Relaxed crystal structures

LaMn3Cr4O12 (Im-3), relaxed in r2SCAN+U:
{"group": "Im-3", "cell": {"a": 7.409}, "sites": [["La", "2a", 0, 0, 0], ["Mn", "6b", 0, 0.5, 0.5], ["Cr", "8c", 0.25, 0.25, 0.25], ["O", "24g", 0, 0.1773, 0.3098]]}

La2MnO4 (Cmce), relaxed in r2SCAN+U:
{"group": "Cmce", "cell": {"a": 5.642, "b": 12.445, "c": 5.866}, "sites": [["Mn", "4a", 0, 0, 0], ["La", "8f", 0, 0.3611, 0.0136], ["O", "8e", 0.25, 0.0257, 0.25], ["O", "8f", 0, 0.1842, 0.9121]]}

La2Mn2O5 (Cmcm), relaxed in r2SCAN+U:
{"group": "Cmcm", "cell": {"a": 3.324, "b": 10.676, "c": 14.565}, "sites": [["La", "4a", 0, 0, 0], ["La", "4c", 0, 0.5056, 0.25], ["Mn", "8f", 0, 0.2514, 0.1258], ["O", "4c", 0, 0.1625, 0.25], ["O", "8f", 0, 0.3658, 0.5711], ["O", "8f", 0, 0.1071, 0.6456]]}

La2Mn6O9 (R-3), relaxed in r2SCAN+U:
{"group": "R-3", "cell": {"a": 5.681, "c": 24.139}, "sites": [["La", "6c", 0, 0, 0.3329], ["Mn", "18f", 0.673, -0.0038, 0.1158], ["O", "18f", 0.3561, 0.0006, 0.0653], ["O", "3b", 0, 0, 0.5], ["O", "6c", 0, 0, 0.1642]]}

MnO (Fm-3m), relaxed in r2SCAN:
{"group": "Fm-3m", "cell": {"a": 4.414}, "sites": [["Mn", "4a", 0, 0, 0], ["O", "4b", 0.5, 0.5, 0.5]]}

MnCrO4 (Cmcm), relaxed in r2SCAN+U:
{"group": "Cmcm", "cell": {"a": 5.571, "b": 8.365, "c": 6.518}, "sites": [["Mn", "4a", 0, 0, 0], ["Cr", "4c", 0, 0.3584, 0.25], ["O", "8f", 0, 0.2457, 0.0475], ["O", "8g", 0.2502, 0.4713, 0.25]]}

La2Mn3O6 (P-1), relaxed in r2SCAN+U:
{"group": "P-1", "cell": {"a": 5.744, "b": 5.769, "c": 6.523, "alpha": 111.63, "beta": 107.42, "gamma": 103.9}, "sites": [["La", "2i", 0.3214, 0.7094, 0.5244], ["Mn", "1a", 0, 0, 0], ["Mn", "2i", 0.2973, 0.6013, 0.9832], ["O", "2i", 0.0743, 0.7031, 0.7494], ["O", "2i", 0.2604, 0.8996, 0.2579], ["O", "2i", 0.423, 0.4107, 0.1756]]}

Mn6Cr2O9 (R-3), relaxed in r2SCAN+U:
{"group": "R-3", "cell": {"a": 5.348, "c": 22.335}, "sites": [["Cr", "6c", 0, 0, 0.334], ["Mn", "18f", 0.6789, -0.0038, 0.1082], ["O", "18f", 0.372, 0.0027, 0.0513], ["O", "3b", 0, 0, 0.5], ["O", "6c", 0, 0, 0.1648]]}
